Relaxed crystal structures

DyWO4Cl (C2/m), relaxed in r2SCAN+rVV10:
{"group": "C2/m", "cell": {"a": 10.235, "b": 7.204, "c": 6.803, "beta": 107.63}, "sites": [["Dy", "4i", 0.2225, 0, 0.1101], ["W", "4i", 0.3635, 0, 0.7327], ["O", "4i", 0.298, 0, 0.4629], ["O", "4i", 0.4555, 0, 0.1924], ["O", "8j", 0.2016, 0.3093, 0.1559], ["Cl", "4i", 0.008, 0, 0.7612]]}

WOCl3 (P42/mnm), relaxed in r2SCAN+rVV10:
{"group": "P4_2/mnm", "cell": {"a": 10.745, "c": 3.744}, "sites": [["W", "4f", 0.098, 0.098, 0], ["O", "4g", 0.4103, 0.5897, 0], ["Cl", "4g", 0.126, 0.874, 0], ["Cl", "8i", 0.3123, 0.1017, 0]]}

WOCl3 (P42/n), relaxed in r2SCAN+rVV10:
{"group": "P4_2/n", "origin": 2, "cell": {"a": 15.112, "c": 3.798}, "sites": [["W", "8g", 0, 0.5979, 0.0368], ["O", "8g", 0.0001, 0.5904, 0.5025], ["Cl", "8g", 0, 0.1264, 0.5004], ["Cl", "8g", 0.1055, 0.2927, 0.0104], ["Cl", "8g", 0.1055, 0.7073, 0.9881]]}

WOCl2 (P63/m), relaxed in r2SCAN+rVV10:
{"group": "P6_3/m", "cell": {"a": 13.445, "c": 3.752}, "sites": [["W", "6h", 0.4656, 0.7659, 0.25], ["O", "6h", 0.4624, 0.7655, 0.75], ["Cl", "6h", 0.6612, 0.9092, 0.25], ["Cl", "6h", 0.3895, 0.8961, 0.25]]}

WO2Cl (C2/m), relaxed in r2SCAN:
{"group": "I2/m", "cell": {"a": 3.78, "b": 12.29, "c": 6.24, "beta": 90.89}, "sites": [["W", "4i", 0.0315, 0, 0.2009], ["O", "4i", 0.5076, 0, 0.232], ["O", "4g", 0, 0.1195, 0], ["Cl", "4h", 0, 0.1362, 0.5]]}

W2O5Cl2 (C2/c), relaxed in r2SCAN+rVV10:
{"group": "C2/c", "cell": {"a": 21.78, "b": 3.883, "c": 7.626, "beta": 100.3}, "sites": [["W", "8f", 0.0867, 0.0613, 0.0748], ["O", "4a", 0, 0, 0], ["O", "8f", 0.0864, 0.0077, 0.3059], ["O", "8f", 0.0862, 0.512, 0.0585], ["Cl", "8f", 0.1925, 0.9937, 0.0966]]}

DyOCl (R-3m), relaxed in r2SCAN+rVV10:
{"group": "R-3m", "cell": {"a": 3.773, "c": 27.78}, "sites": [["Dy", "6c", 0, 0, 0.1155], ["O", "6c", 0, 0, 0.1969], ["Cl", "6c", 0, 0, 0.3867]]}

WOCl3 (P-1), relaxed in r2SCAN+rVV10:
{"group": "P-1", "cell": {"a": 9.303, "b": 6.652, "c": 3.79, "alpha": 106.79, "beta": 102.27, "gamma": 81.77}, "sites": [["W", "2i", 0.1598, 0.0386, 0.1366], ["O", "2i", 0.1455, 0.0369, 0.5962], ["Cl", "2i", 0.9462, 0.2974, 0.1218], ["Cl", "2i", 0.2926, 0.329, 0.3081], ["Cl", "2i", 0.3789, 0.8346, 0.1012]]}

WOCl3 (P-1), relaxed in r2SCAN+rVV10:
{"group": "P-1", "cell": {"a": 9.495, "b": 7.912, "c": 3.789, "alpha": 104.47, "beta": 101.99, "gamma": 55.04}, "sites": [["W", "2i", 0.1488, 0.0229, 0.1233], ["O", "2i", 0.1356, 0.0219, 0.5834], ["Cl", "2i", 0.8432, 0.2989, 0.0741], ["Cl", "2i", 0.1863, 0.2941, 0.2374], ["Cl", "2i", 0.4427, 0.8029, 0.115]]}

W2O3Cl4 (C2/m), relaxed in r2SCAN+rVV10:
{"group": "C2/m", "cell": {"a": 15.022, "b": 3.747, "c": 6.404, "beta": 95.52}, "sites": [["W", "4i", 0.0425, 0, 0.2833], ["O", "2a", 0, 0, 0], ["O", "4i", 0.4637, 0, 0.6997], ["Cl", "4i", 0.1155, 0, 0.6437], ["Cl", "4i", 0.186, 0, 0.1881]]}
